Relaxed point defects in MgSiAl6As8 (P-42m)

Each is one defect in a periodic cell, named by the atoms that it adds and removes. Nearby atoms may have rearranged, and its site needn't be the most stable one. Unless it was free, the lattice is the bulk crystal's, which may come from another functional.

One interstitial Al atom (Al73As96Mg12Si12, charge +3), relaxed in r2SCAN:
193
Lattice="11.446 0 0 0 11.446 0 0 0 33.7053" pbc="T T T"
As 1.53 1.532 1.368
As 7.239 1.54 1.384
As 4.188 4.189 1.392
As 9.906 4.206 1.384
As 1.538 7.241 1.384
As 7.256 7.258 1.392
As 4.205 9.908 1.384
As 9.915 9.916 1.368
Al 2.876 0.011 2.718
Al 0.009 2.877 2.718
Al 11.435 8.57 2.718
Al 8.569 11.437 2.717
Al 5.717 2.868 2.763
Al 2.866 5.718 2.763
Al 8.578 5.729 2.763
Al 5.727 8.58 2.763
As 10.095 1.351 4.112
As 1.349 10.096 4.112
As 4.385 1.314 4.169
As 1.313 4.386 4.169
As 7.038 4.408 4.169
As 4.406 7.039 4.169
As 10.131 7.062 4.169
As 7.059 10.134 4.168
Si 11.445 0 5.418
Mg 2.943 2.944 5.476
Mg 8.575 2.872 5.49
Mg 8.499 8.502 5.475
Mg 2.87 8.576 5.49
Si 5.722 0.001 5.576
Si -0.001 5.724 5.576
Si 5.722 5.724 5.603
As 1.347 1.348 6.981
As 7.058 1.398 6.956
As 4.37 4.372 7.02
As 10.049 4.388 6.956
As 1.395 7.06 6.956
As 7.073 7.075 7.021
As 4.386 10.051 6.957
As 10.096 10.098 6.981
Al 8.425 0.014 8.391
Al 5.723 2.872 8.406
Al 11.431 3.021 8.392
Al 2.87 5.725 8.406
Al 8.574 5.722 8.406
Al 0.012 8.426 8.391
Al 5.721 8.576 8.406
Al 3.019 11.433 8.392
Al 11.445 0 8.487
As 4.281 1.476 9.834
As 9.978 1.468 9.805
As 1.475 4.283 9.834
As 7.186 4.26 9.812
As 4.259 7.188 9.812
As 9.969 7.165 9.835
As 1.466 9.979 9.805
As 7.163 9.971 9.834
Al 5.722 0.001 11.224
Al 5.722 5.724 11.223
Al 11.445 5.723 11.224
Al 2.867 2.868 11.285
Al 8.577 8.58 11.285
Al -0.001 0.001 11.396
Al 8.507 2.938 11.374
Al 2.937 8.509 11.375
As 4.302 4.303 12.64
As 7.142 7.144 12.641
As 1.446 1.446 12.682
As 7.14 1.407 12.659
As 10.038 4.306 12.659
As 1.405 7.141 12.659
As 4.305 10.04 12.658
As 9.999 10 12.681
Al 8.577 0.005 14.111
Al 5.715 2.869 14.086
Al 11.441 2.869 14.111
Al 2.868 5.716 14.086
Al 8.576 5.731 14.086
Al 0.004 8.578 14.111
Al 5.729 8.578 14.086
Al 2.868 11.442 14.112
As 4.294 1.438 15.474
As 10.012 1.434 15.477
As 1.437 4.295 15.473
As 7.156 4.29 15.463
As 4.289 7.157 15.463
As 10.009 7.152 15.474
As 1.433 10.013 15.477
As 7.151 10.009 15.473
Al -0.001 0 16.907
Al 5.722 0 16.902
Al 2.863 2.864 16.903
Al 8.58 2.866 16.901
Al 0 5.723 16.903
Al 5.722 5.723 16.893
Al 2.865 8.581 16.902
Al 8.581 8.582 16.903
As 1.433 1.434 18.282
As 7.154 1.433 18.281
As 4.293 4.293 18.281
As 10.013 4.291 18.282
As 1.432 7.155 18.282
As 7.152 7.153 18.281
As 4.291 10.013 18.282
As 10.011 10.012 18.282
Al 2.861 0 19.703
Al 8.583 0.001 19.703
Al -0.001 2.862 19.704
Al 5.722 2.862 19.703
Al 2.862 5.723 19.702
Al 8.583 5.724 19.703
Al 0 8.585 19.703
Al 5.723 8.584 19.703
As 4.303 1.419 21.09
As 10.026 1.42 21.091
As 1.42 4.304 21.09
As 7.142 4.304 21.091
As 4.303 7.143 21.09
As 10.027 7.143 21.09
As 1.42 10.026 21.091
As 7.142 10.027 21.091
Al 0 0 22.537
Al 5.723 0.001 22.537
Al 2.861 2.861 22.47
Al 8.584 2.862 22.471
Al -0.001 5.723 22.537
Al 5.723 5.723 22.537
Al 2.862 8.584 22.471
Al 8.585 8.585 22.47
As 1.459 1.459 23.899
As 7.181 1.459 23.899
As 4.263 4.265 23.898
As 9.986 4.265 23.899
As 1.458 7.181 23.899
As 7.182 7.182 23.898
As 4.265 9.988 23.899
As 9.987 9.988 23.899
Al 2.861 0 25.304
Al 8.584 0 25.303
Al 0 2.862 25.304
Al 5.721 2.862 25.303
Al 2.861 5.722 25.304
Al 8.584 5.724 25.304
Al 0 8.585 25.304
Al 5.724 8.585 25.304
As 4.356 1.366 26.701
As 10.081 1.365 26.7
As 1.365 4.357 26.702
As 7.089 4.357 26.699
As 4.356 7.09 26.699
As 10.08 7.09 26.701
As 1.364 10.082 26.701
As 7.089 10.081 26.702
Si -0.001 0.001 28.061
Si 5.722 0.001 28.06
Mg 2.86 2.86 28.148
Mg 8.585 2.862 28.144
Si -0.001 5.723 28.06
Si 5.723 5.723 28.056
Mg 2.861 8.585 28.144
Mg 8.585 8.586 28.148
As 1.319 1.32 29.508
As 7.043 1.323 29.504
As 4.402 4.403 29.501
As 10.123 4.403 29.504
As 1.321 7.045 29.504
As 7.043 7.044 29.502
As 4.401 10.125 29.504
As 10.126 10.127 29.508
Al 8.583 0.002 30.873
Al 5.723 2.864 30.871
Al 11.443 2.863 30.873
Al 2.863 5.724 30.871
Al 8.582 5.723 30.871
Al 0.001 8.583 30.874
Al 5.722 8.583 30.871
Al 2.862 11.445 30.874
As 4.197 1.529 32.27
As 9.912 1.533 32.275
As 1.528 4.198 32.269
As 7.243 4.202 32.274
As 4.202 7.244 32.274
As 9.917 7.249 32.27
As 1.532 9.914 32.275
As 7.249 9.918 32.269
Mg -0.001 0.001 33.643
Mg 5.722 0 33.652
Si 2.865 2.866 33.652
Si 8.577 2.869 33.659
Mg -0.001 5.723 33.653
Mg 5.723 5.723 33.675
Si 2.868 8.578 33.658
Si 8.58 8.581 33.653

One interstitial Al atom (Al73As96Mg12Si12, charge +2, atomic moments summing to 0.4 μB), relaxed in r2SCAN:
193
Lattice="11.446 0 0 0 11.446 0 0 0 33.7053" pbc="T T T"
As 1.532 1.533 1.365
As 7.236 1.539 1.37
As 4.192 4.194 1.39
As 9.907 4.21 1.371
As 1.538 7.237 1.37
As 7.252 7.254 1.39
As 4.208 9.908 1.37
As 9.912 9.914 1.365
Al 2.879 0.006 2.718
Al 0.004 2.88 2.718
Al 11.44 8.567 2.717
Al 8.565 11.442 2.718
Al 5.723 2.868 2.765
Al 2.866 5.725 2.765
Al 8.578 5.722 2.765
Al 5.72 8.58 2.765
As 10.095 1.351 4.089
As 1.349 10.097 4.088
As 4.395 1.313 4.155
As 1.311 4.397 4.155
As 7.044 4.402 4.174
As 4.4 7.046 4.175
As 10.132 7.05 4.155
As 7.049 10.134 4.155
Si -0.001 0.001 5.42
Mg 2.928 2.93 5.459
Mg 8.586 2.859 5.505
Mg 8.515 8.517 5.459
Mg 2.857 8.589 5.505
Si 5.722 0.001 5.582
Si -0.001 5.724 5.582
Si 5.722 5.724 5.606
As 1.382 1.384 6.976
As 7.066 1.383 6.97
As 4.363 4.365 7.009
As 10.063 4.379 6.97
As 1.382 7.068 6.97
As 7.08 7.082 7.009
As 4.377 10.064 6.97
As 10.062 10.064 6.975
Al 3.003 0.015 8.408
Al 11.445 0.001 8.45
Al 5.726 2.871 8.406
Al 0.014 3.004 8.408
Al 2.869 5.727 8.407
Al 8.575 5.72 8.406
Al 11.43 8.443 8.408
Al 5.718 8.576 8.406
Al 8.441 11.432 8.408
As 9.979 1.466 9.827
As 7.181 4.264 9.813
As 4.263 7.183 9.813
As 1.464 9.981 9.827
As 4.298 1.481 9.851
As 1.48 4.299 9.851
As 9.965 7.148 9.851
As 7.147 9.966 9.851
Al 5.722 0.001 11.241
Al -0.001 5.724 11.241
Al 5.722 5.724 11.218
Al 2.87 2.872 11.287
Al 8.574 8.576 11.287
Al -0.001 0.001 11.376
Al 8.522 2.923 11.352
Al 2.922 8.524 11.352
As 1.444 1.445 12.686
As 7.143 1.412 12.669
As 4.306 4.307 12.651
As 10.034 4.302 12.669
As 1.411 7.144 12.669
As 7.139 7.14 12.651
As 4.301 10.035 12.669
As 10 10.002 12.686
Al 8.578 0.003 14.107
Al 5.717 2.867 14.084
Al 11.443 2.868 14.107
Al 2.866 5.718 14.083
Al 8.579 5.729 14.083
Al 0.002 8.579 14.107
Al 5.728 8.58 14.083
Al 2.867 11.444 14.106
As 4.295 1.437 15.48
As 10.013 1.433 15.483
As 1.436 4.296 15.48
As 7.155 4.292 15.469
As 4.291 7.155 15.469
As 10.009 7.151 15.48
As 1.432 10.014 15.483
As 7.15 10.009 15.48
Al 0 0 16.902
Al 5.723 0 16.899
Al 2.862 2.862 16.899
Al 8.58 2.866 16.896
Al -0.001 5.723 16.9
Al 5.723 5.723 16.892
Al 2.865 8.581 16.896
Al 8.584 8.584 16.899
As 1.433 1.433 18.287
As 7.155 1.434 18.285
As 4.291 4.292 18.284
As 10.012 4.291 18.285
As 1.433 7.155 18.285
As 7.154 7.155 18.283
As 4.29 10.013 18.285
As 10.013 10.014 18.287
Al 2.862 -0.001 19.7
Al 8.584 0.001 19.7
Al -0.001 2.862 19.7
Al 5.722 2.863 19.699
Al 2.862 5.723 19.7
Al 8.583 5.723 19.699
Al 0.001 8.584 19.7
Al 5.723 8.584 19.699
As 4.304 1.421 21.092
As 10.027 1.419 21.092
As 1.42 4.303 21.091
As 7.143 4.303 21.093
As 4.303 7.143 21.093
As 10.025 7.142 21.091
As 1.418 10.027 21.092
As 7.142 10.026 21.092
Al 0 0 22.536
Al 5.723 0 22.534
Al 2.862 2.862 22.468
Al 8.585 2.861 22.469
Al 0 5.723 22.534
Al 5.723 5.723 22.535
Al 2.861 8.585 22.468
Al 8.584 8.584 22.468
As 1.459 1.46 23.898
As 7.182 1.458 23.898
As 4.264 4.265 23.899
As 9.988 4.265 23.898
As 1.458 7.182 23.898
As 7.181 7.182 23.898
As 4.264 9.988 23.898
As 9.987 9.987 23.898
Al 2.861 0.001 25.303
Al 8.584 0 25.303
Al 0 2.862 25.303
Al 5.723 2.861 25.302
Al 2.86 5.723 25.303
Al 8.585 5.724 25.302
Al -0.001 8.585 25.303
Al 5.723 8.586 25.303
As 4.357 1.366 26.699
As 10.08 1.366 26.698
As 1.365 4.358 26.699
As 7.089 4.358 26.697
As 4.357 7.089 26.697
As 10.08 7.089 26.699
As 1.365 10.081 26.698
As 7.088 10.081 26.7
Si -0.001 0.001 28.06
Si 5.722 0.001 28.061
Mg 2.859 2.86 28.147
Mg 8.584 2.862 28.145
Si -0.001 5.724 28.061
Si 5.722 5.723 28.058
Mg 2.861 8.585 28.145
Mg 8.586 8.586 28.147
As 1.319 1.32 29.503
As 7.044 1.322 29.502
As 4.401 4.402 29.498
As 10.124 4.402 29.502
As 1.321 7.045 29.502
As 7.044 7.045 29.498
As 4.401 10.125 29.502
As 10.126 10.127 29.503
Al 2.861 0 30.876
Al 8.584 0.001 30.876
Al 5.722 2.864 30.873
Al 11.445 2.862 30.876
Al 2.863 5.724 30.873
Al 8.582 5.723 30.873
Al 0 8.585 30.876
Al 5.722 8.583 30.873
As 4.195 1.531 32.264
As 9.913 1.533 32.271
As 1.53 4.196 32.265
As 7.244 4.202 32.268
As 4.201 7.245 32.268
As 9.915 7.251 32.264
As 1.531 9.915 32.271
As 7.25 9.916 32.265
Mg 5.722 0.001 33.65
Mg -0.001 0.001 33.653
Si 2.867 2.868 33.658
Si 8.577 2.869 33.659
Mg -0.001 5.723 33.65
Mg 5.722 5.723 33.676
Si 2.868 8.578 33.659
Si 8.578 8.579 33.658

One interstitial Si atom (Al72As96Mg12Si13, charge +4), loosely relaxed in r2SCAN:
193
Lattice="11.446 0 0 0 11.446 0 0 0 33.7053" pbc="T T T"
As 7.282 1.5 1.369
As 1.553 1.553 1.378
As 4.165 4.168 1.378
As 9.885 4.222 1.368
As 1.499 7.283 1.369
As 7.267 7.269 1.437
As 4.222 9.886 1.368
As 9.898 9.901 1.437
Al 5.881 2.848 2.793
Al 11.284 2.873 2.793
Al 8.582 5.725 2.806
Al 2.846 5.882 2.793
Al 5.723 8.582 2.807
Al 11.441 8.585 2.807
Al 2.875 11.285 2.793
Al 8.584 11.443 2.808
Si 2.859 2.86 2.931
As 4.412 1.31 4.146
As 1.307 4.412 4.144
As 10.105 1.31 4.212
As 7.061 4.412 4.212
As 10.149 7.018 4.19
As 4.411 7.06 4.213
As 1.308 10.108 4.211
As 7.016 10.149 4.189
Mg 8.583 2.861 5.589
Mg 2.86 8.585 5.589
Mg 8.583 8.585 5.568
Mg 2.86 2.862 5.735
Si 5.725 5.725 5.659
Si 11.442 11.444 5.658
Si 11.376 5.791 5.776
Si 5.79 11.376 5.777
As 1.342 1.344 7.037
As 7.099 1.372 7.046
As 10.067 4.35 7.047
As 4.379 4.38 7.037
As 1.372 7.1 7.046
As 7.088 7.09 7.004
As 4.349 10.068 7.047
As 10.08 10.08 7.004
Al 2.859 0 8.469
Al 5.723 2.862 8.47
Al 11.445 2.861 8.47
Al 2.861 5.724 8.47
Al 8.566 5.737 8.458
Al 5.736 8.567 8.459
Al 11.431 8.602 8.459
Al 8.602 11.432 8.459
As 4.26 1.461 9.837
As 9.986 1.457 9.839
As 1.461 4.262 9.837
As 7.181 4.266 9.838
As 4.265 7.182 9.838
As 9.981 7.187 9.83
As 1.456 9.987 9.838
As 7.186 9.983 9.83
Al 0 0 11.234
Al 5.723 5.723 11.234
Al 11.443 5.726 11.226
Al 5.725 11.443 11.225
Al 2.861 2.862 11.298
Al 8.584 2.862 11.294
Al 2.861 8.585 11.294
Al 8.584 8.585 11.296
As 1.42 1.421 12.649
As 7.143 1.419 12.644
As 4.303 4.303 12.649
As 10.026 4.304 12.644
As 1.418 7.144 12.644
As 7.143 7.144 12.648
As 4.304 10.026 12.644
As 10.025 10.025 12.648
Al 2.862 -0.001 14.061
Al 8.584 0.001 14.061
Al 5.724 2.86 14.061
Al 11.444 2.863 14.061
Al 2.86 5.724 14.06
Al 8.584 5.723 14.061
Al 0 8.584 14.061
Al 5.722 8.585 14.062
As 4.29 1.433 15.457
As 10.012 1.434 15.457
As 1.432 4.292 15.457
As 7.156 4.29 15.457
As 4.288 7.157 15.457
As 10.012 7.156 15.457
As 1.434 10.013 15.457
As 7.156 10.013 15.457
Al 0 0.001 16.861
Al 5.723 -0.001 16.861
Al 2.861 2.862 16.861
Al 8.584 2.862 16.864
Al -0.001 5.723 16.862
Al 5.722 5.723 16.86
Al 2.861 8.585 16.864
Al 8.584 8.585 16.863
As 1.432 1.433 18.267
As 7.155 1.432 18.268
As 4.291 4.291 18.267
As 10.014 4.291 18.269
As 1.431 7.155 18.268
As 7.154 7.155 18.267
As 4.291 10.014 18.268
As 10.014 10.014 18.267
Al 2.861 0.001 19.666
Al 8.584 0 19.666
Al 0 2.861 19.666
Al 5.722 2.861 19.666
Al 2.861 5.723 19.666
Al 8.583 5.723 19.667
Al 0 8.585 19.667
Al 5.723 8.584 19.667
As 4.304 1.419 21.077
As 10.027 1.419 21.077
As 1.419 4.304 21.077
As 7.142 4.303 21.077
As 4.303 7.142 21.078
As 10.027 7.142 21.077
As 1.42 10.027 21.077
As 7.142 10.027 21.077
Al 2.86 2.86 22.437
Al 8.584 2.861 22.438
Al 2.86 8.584 22.438
Al 8.583 8.583 22.437
Al 5.722 0 22.507
Al -0.001 5.722 22.507
Al 5.722 5.722 22.508
Al 11.444 11.445 22.508
As 1.459 1.46 23.885
As 7.182 1.459 23.886
As 4.261 4.261 23.886
As 9.985 4.262 23.886
As 1.46 7.182 23.885
As 7.182 7.182 23.885
As 4.262 9.986 23.885
As 9.985 9.984 23.885
Al 2.861 -0.001 25.277
Al -0.001 2.861 25.278
Al 5.722 2.86 25.278
Al 2.86 5.722 25.278
Al 8.584 5.723 25.277
Al 5.723 8.585 25.277
Al 11.444 8.582 25.277
Al 8.583 11.444 25.277
As 4.359 1.362 26.69
As 10.079 1.364 26.684
As 1.361 4.359 26.69
As 7.087 4.357 26.685
As 4.357 7.088 26.685
As 10.075 7.091 26.688
As 1.363 10.08 26.685
As 7.09 10.076 26.688
Si 5.725 5.725 28.032
Si 11.439 5.727 28.037
Si 5.726 11.44 28.037
Si 11.44 11.441 28.032
Mg 2.859 2.86 28.115
Mg 8.583 2.86 28.114
Mg 2.86 8.584 28.114
Mg 8.582 8.583 28.132
As 1.316 1.317 29.481
As 7.054 1.311 29.492
As 4.402 4.403 29.481
As 10.111 4.41 29.491
As 7.038 7.039 29.501
As 1.311 7.055 29.49
As 4.409 10.112 29.492
As 10.126 10.127 29.501
Al 5.736 2.867 30.821
Al 11.428 2.853 30.822
Al 2.866 5.737 30.822
Al 2.851 11.43 30.821
Al 8.578 5.728 30.867
Al 5.727 8.579 30.867
Al 11.437 8.586 30.865
Al 8.585 11.438 30.867
As 4.222 1.498 32.216
As 1.496 4.223 32.217
As 9.929 1.539 32.273
As 7.235 4.181 32.275
As 4.181 7.236 32.275
As 9.912 7.253 32.277
As 1.537 9.93 32.273
As 7.252 9.913 32.277
Si 2.859 2.861 33.476
Mg 5.819 5.82 33.619
Mg 11.346 11.348 33.617
Si 8.583 2.86 33.656
Mg 11.435 5.733 33.658
Si 2.859 8.584 33.655
Si 8.583 8.584 33.679
Mg 5.732 11.437 33.657

One interstitial Si atom (Al72As96Mg12Si13, charge +2), relaxed in r2SCAN:
193
Lattice="11.446 0 0 0 11.446 0 0 0 33.7053" pbc="T T T"
As 9.86 4.243 1.332
As 4.241 9.863 1.335
As 1.515 1.517 1.358
As 7.235 1.543 1.417
As 4.192 4.191 1.378
As 1.544 7.234 1.416
As 7.248 7.248 1.407
As 9.899 9.897 1.401
Al 11.343 2.907 2.674
Al 2.903 11.345 2.679
Al 5.703 2.898 2.786
Al 2.899 5.704 2.786
Al 8.559 5.721 2.794
Al 5.721 8.562 2.794
Al 11.426 8.551 2.759
Al 8.553 11.425 2.758
As 4.333 1.329 4.198
As 10.1 1.313 4.185
As 1.329 4.332 4.197
As 7.035 4.401 4.201
As 4.402 7.036 4.201
As 10.15 6.998 4.17
As 1.313 10.098 4.186
As 6.999 10.152 4.171
Si 1.548 1.553 4.296
Mg 8.586 8.586 5.488
Mg 8.57 2.875 5.569
Mg 2.874 8.568 5.57
Si 11.433 5.701 5.671
Si 5.777 5.777 5.653
Si 5.701 11.434 5.673
Si 11.36 11.36 5.678
Mg 3.068 3.066 5.796
As 1.347 1.348 6.99
As 7.078 1.368 7.006
As 10.059 4.361 7.023
As 1.366 7.078 7.007
As 7.137 7.138 7.009
As 10.026 10.027 7.048
As 4.36 10.059 7.022
As 4.498 4.499 7.16
Al 8.56 0.004 8.444
Al 11.427 2.905 8.44
Al 8.588 5.75 8.445
Al 0.003 8.562 8.444
Al 5.749 8.59 8.445
Al 2.904 11.428 8.439
Al 5.78 2.862 8.482
Al 2.86 5.782 8.482
As 4.269 1.473 9.824
As 9.996 1.458 9.811
As 1.471 4.271 9.824
As 9.995 7.185 9.846
As 1.457 9.998 9.811
As 7.183 9.997 9.846
As 7.217 4.281 9.855
As 4.28 7.219 9.854
Al 0.001 0.003 11.217
Al 5.725 0.007 11.231
Al 0.006 5.727 11.231
Al 5.73 5.733 11.231
Al 2.866 2.868 11.288
Al 8.612 2.871 11.292
Al 2.869 8.614 11.292
Al 8.589 8.591 11.293
As 1.422 1.425 12.638
As 7.155 1.431 12.638
As 4.306 4.309 12.642
As 1.429 7.158 12.637
As 10.031 10.033 12.643
As 10.043 4.306 12.656
As 7.149 7.151 12.652
As 4.302 10.046 12.656
Al 2.86 0.013 14.071
Al 8.588 0.006 14.062
Al 0.009 2.863 14.071
Al 5.728 2.868 14.06
Al 2.865 5.732 14.06
Al 8.589 5.726 14.066
Al 0.003 8.59 14.063
Al 5.724 8.592 14.065
As 4.294 1.444 15.457
As 10.015 1.437 15.457
As 1.44 4.297 15.455
As 7.158 4.293 15.455
As 4.291 7.162 15.455
As 10.016 7.162 15.455
As 1.434 10.018 15.456
As 7.159 10.019 15.454
Al 5.723 0.003 16.868
Al 11.445 0.002 16.87
Al 2.864 2.868 16.873
Al 8.585 2.865 16.871
Al 0 5.726 16.867
Al 5.723 5.727 16.868
Al 2.861 8.588 16.871
Al 8.585 8.589 16.869
As 1.432 1.435 18.264
As 7.154 1.435 18.265
As 4.292 4.295 18.267
As 10.014 4.295 18.266
As 1.43 7.157 18.265
As 7.155 7.159 18.263
As 4.291 10.017 18.265
As 10.013 10.016 18.266
Al 2.859 0.001 19.673
Al 8.581 0.001 19.674
Al 5.72 2.862 19.674
Al 11.444 2.862 19.673
Al 2.858 5.724 19.674
Al 8.581 5.724 19.673
Al 5.72 8.585 19.674
Al 11.443 8.585 19.674
As 4.3 1.419 21.074
As 10.024 1.419 21.074
As 1.415 4.304 21.074
As 7.139 4.304 21.074
As 4.3 7.142 21.074
As 10.023 7.142 21.074
As 1.415 10.027 21.074
As 7.138 10.027 21.074
Al 2.854 2.859 22.443
Al 8.578 2.858 22.443
Al 2.855 8.582 22.443
Al 8.578 8.582 22.444
Al 5.717 5.72 22.511
Al 11.44 5.72 22.512
Al 5.717 11.443 22.512
Al 11.44 11.443 22.512
As 1.453 1.456 23.885
As 7.176 1.456 23.884
As 4.256 4.259 23.883
As 9.98 4.259 23.882
As 1.454 7.179 23.884
As 7.177 7.179 23.884
As 4.256 9.982 23.882
As 9.98 9.982 23.885
Al 5.714 2.855 25.283
Al 11.436 2.856 25.282
Al 2.853 5.717 25.283
Al 8.577 5.717 25.282
Al 5.715 8.58 25.282
Al 11.438 8.579 25.284
Al 2.853 11.438 25.282
Al 8.576 11.441 25.284
As 4.347 1.358 26.687
As 10.071 1.361 26.69
As 1.356 4.35 26.687
As 7.082 4.349 26.687
As 4.348 7.084 26.686
As 10.071 7.082 26.689
As 1.359 10.073 26.691
As 7.081 10.073 26.689
Si 5.713 5.714 28.038
Si 11.434 5.713 28.044
Si 5.711 11.436 28.043
Si 11.437 11.44 28.044
Mg 2.841 2.843 28.127
Mg 8.572 2.852 28.133
Mg 2.851 8.573 28.133
Mg 8.574 8.576 28.131
As 1.307 1.306 29.51
As 7.03 1.308 29.497
As 4.386 4.388 29.478
As 10.113 4.394 29.499
As 1.307 7.032 29.497
As 7.032 7.033 29.493
As 4.393 10.115 29.498
As 10.118 10.119 29.493
Al 5.704 2.855 30.853
Al 11.428 2.852 30.871
Al 2.855 5.706 30.853
Al 8.574 5.717 30.866
Al 5.716 8.574 30.866
Al 11.432 8.576 30.864
Al 2.851 11.427 30.872
Al 8.575 11.433 30.864
As 4.19 1.513 32.268
As 9.896 1.52 32.278
As 1.513 4.19 32.268
As 7.222 4.192 32.255
As 4.192 7.222 32.256
As 9.906 7.247 32.27
As 1.518 9.896 32.28
As 7.245 9.908 32.269
Si 2.87 2.87 33.644
Si 8.544 2.859 33.649
Si 2.86 8.545 33.65
Mg 11.404 11.405 33.648
Mg 5.746 0.013 33.653
Mg 0.013 5.748 33.651
Mg 5.728 5.728 33.67
Si 8.57 8.571 33.669

One interstitial Si atom (Al72As96Mg12Si13, charge +3, atomic moments summing to 0.5 μB), loosely relaxed in r2SCAN:
193
Lattice="11.446 0 0 0 11.446 0 0 0 33.7053" pbc="T T T"
As 1.543 1.543 1.365
As 7.274 1.496 1.372
As 4.176 4.177 1.366
As 9.892 4.227 1.372
As 1.495 7.275 1.372
As 7.26 7.261 1.429
As 4.226 9.894 1.372
As 9.905 9.906 1.429
Al 5.867 2.847 2.799
Al 11.299 2.875 2.799
Al 8.581 5.728 2.808
Al 2.847 5.869 2.8
Al 5.727 8.582 2.808
Al 11.44 8.586 2.808
Al 2.875 11.3 2.799
Al 8.585 11.441 2.808
Si 2.859 2.86 2.914
As 4.407 1.314 4.171
As 10.11 1.306 4.213
As 1.313 4.409 4.171
As 7.056 4.416 4.213
As 10.144 7.024 4.188
As 4.415 7.058 4.213
As 1.305 10.111 4.213
As 7.023 10.145 4.188
Mg 8.583 2.861 5.584
Mg 2.86 8.584 5.584
Mg 8.583 8.584 5.565
Mg 2.86 2.862 5.737
Si 5.727 5.728 5.667
Si 11.44 11.441 5.667
Si 11.382 5.785 5.76
Si 5.784 11.384 5.76
As 1.342 1.343 7.043
As 7.102 1.374 7.041
As 10.065 4.349 7.041
As 4.379 4.38 7.043
As 1.373 7.102 7.041
As 7.093 7.094 7.009
As 4.348 10.066 7.041
As 10.074 10.075 7.009
Al 5.724 2.859 8.467
Al 11.443 2.864 8.466
Al 2.858 5.725 8.467
Al 8.569 5.735 8.457
Al 5.734 8.57 8.457
Al 11.433 8.599 8.457
Al 2.863 11.443 8.467
Al 8.598 11.434 8.457
As 4.26 1.462 9.839
As 9.983 1.461 9.837
As 1.462 4.26 9.838
As 7.184 4.262 9.837
As 4.261 7.185 9.837
As 9.981 7.187 9.831
As 1.46 9.984 9.837
As 7.187 9.981 9.831
Al -0.001 -0.001 11.229
Al 5.723 5.723 11.229
Al 11.443 5.726 11.225
Al 5.725 11.443 11.225
Al 2.861 2.862 11.3
Al 8.584 2.862 11.298
Al 2.861 8.585 11.298
Al 8.584 8.584 11.298
As 1.418 1.418 12.647
As 7.141 1.418 12.645
As 4.304 4.305 12.647
As 10.027 4.305 12.645
As 1.417 7.142 12.645
As 7.141 7.142 12.647
As 4.305 10.027 12.645
As 10.026 10.027 12.647
Al 2.861 -0.001 14.064
Al 8.584 0 14.065
Al 5.723 2.861 14.065
Al 11.445 2.862 14.064
Al 2.86 5.724 14.064
Al 8.584 5.723 14.065
Al -0.001 8.584 14.065
Al 5.722 8.585 14.065
As 4.29 1.432 15.457
As 10.013 1.433 15.457
As 1.432 4.29 15.457
As 7.155 4.29 15.457
As 4.29 7.155 15.457
As 10.013 7.156 15.458
As 1.432 10.013 15.457
As 7.155 10.014 15.457
Al -0.001 0 16.868
Al 5.722 0 16.868
Al 2.861 2.862 16.867
Al 8.584 2.861 16.868
Al -0.001 5.723 16.868
Al 5.722 5.723 16.868
Al 2.861 8.584 16.868
Al 8.584 8.584 16.868
As 1.432 1.433 18.268
As 7.155 1.433 18.268
As 4.29 4.29 18.268
As 10.013 4.29 18.268
As 1.432 7.156 18.268
As 7.155 7.156 18.268
As 4.29 10.013 18.268
As 10.013 10.013 18.268
Al 2.861 0 19.672
Al 8.584 0 19.672
Al -0.001 2.861 19.672
Al 5.722 2.861 19.672
Al 2.861 5.723 19.672
Al 8.584 5.723 19.672
Al -0.001 8.584 19.672
Al 5.722 8.585 19.672
As 4.303 1.42 21.077
As 10.025 1.42 21.077
As 1.419 4.303 21.077
As 7.142 4.303 21.077
As 4.302 7.143 21.077
As 10.026 7.142 21.077
As 1.42 10.026 21.077
As 7.142 10.026 21.077
Al 2.86 2.861 22.44
Al 8.584 2.861 22.442
Al 2.861 8.584 22.442
Al 8.583 8.584 22.44
Al -0.001 0 22.507
Al 5.722 0 22.508
Al -0.001 5.722 22.508
Al 5.721 5.722 22.507
As 1.459 1.459 23.885
As 7.181 1.459 23.885
As 4.262 4.262 23.885
As 9.986 4.263 23.885
As 1.458 7.182 23.885
As 7.181 7.182 23.883
As 4.262 9.986 23.886
As 9.986 9.986 23.883
Al 2.86 0 25.276
Al -0.001 2.861 25.276
Al 5.721 2.861 25.276
Al 2.86 5.722 25.275
Al 8.583 5.723 25.275
Al 5.723 8.584 25.275
Al 11.443 8.584 25.275
Al 8.583 11.444 25.274
As 4.359 1.362 26.687
As 10.08 1.362 26.683
As 1.361 4.36 26.687
As 7.087 4.359 26.683
As 4.358 7.087 26.683
As 10.077 7.09 26.686
As 1.362 10.081 26.683
As 7.089 10.078 26.686
Si 5.727 5.727 28.032
Si 11.44 5.726 28.035
Si 5.726 11.441 28.035
Si 11.439 11.44 28.032
Mg 2.86 2.86 28.111
Mg 8.583 2.86 28.109
Mg 2.86 8.584 28.109
Mg 8.583 8.583 28.126
As 1.317 1.318 29.479
As 7.055 1.313 29.487
As 4.402 4.403 29.479
As 10.11 4.409 29.486
As 7.042 7.043 29.499
As 1.312 7.056 29.487
As 4.407 10.111 29.487
As 10.123 10.124 29.499
Al 5.738 2.868 30.821
Al 11.427 2.853 30.82
Al 2.867 5.739 30.821
Al 2.852 11.428 30.821
Al 8.581 5.728 30.864
Al 5.727 8.582 30.864
Al 11.438 8.585 30.864
Al 8.584 11.439 30.864
As 4.222 1.498 32.214
As 1.497 4.223 32.214
As 9.921 1.542 32.27
As 7.244 4.179 32.271
As 4.178 7.245 32.271
As 9.909 7.257 32.274
As 1.541 9.922 32.271
As 7.256 9.91 32.274
Si 2.859 2.86 33.485
Mg 5.81 5.811 33.607
Mg 11.355 11.356 33.606
Si 8.583 2.861 33.666
Mg 11.434 5.734 33.654
Si 2.86 8.584 33.667
Si 8.583 8.584 33.684
Mg 5.733 11.435 33.654
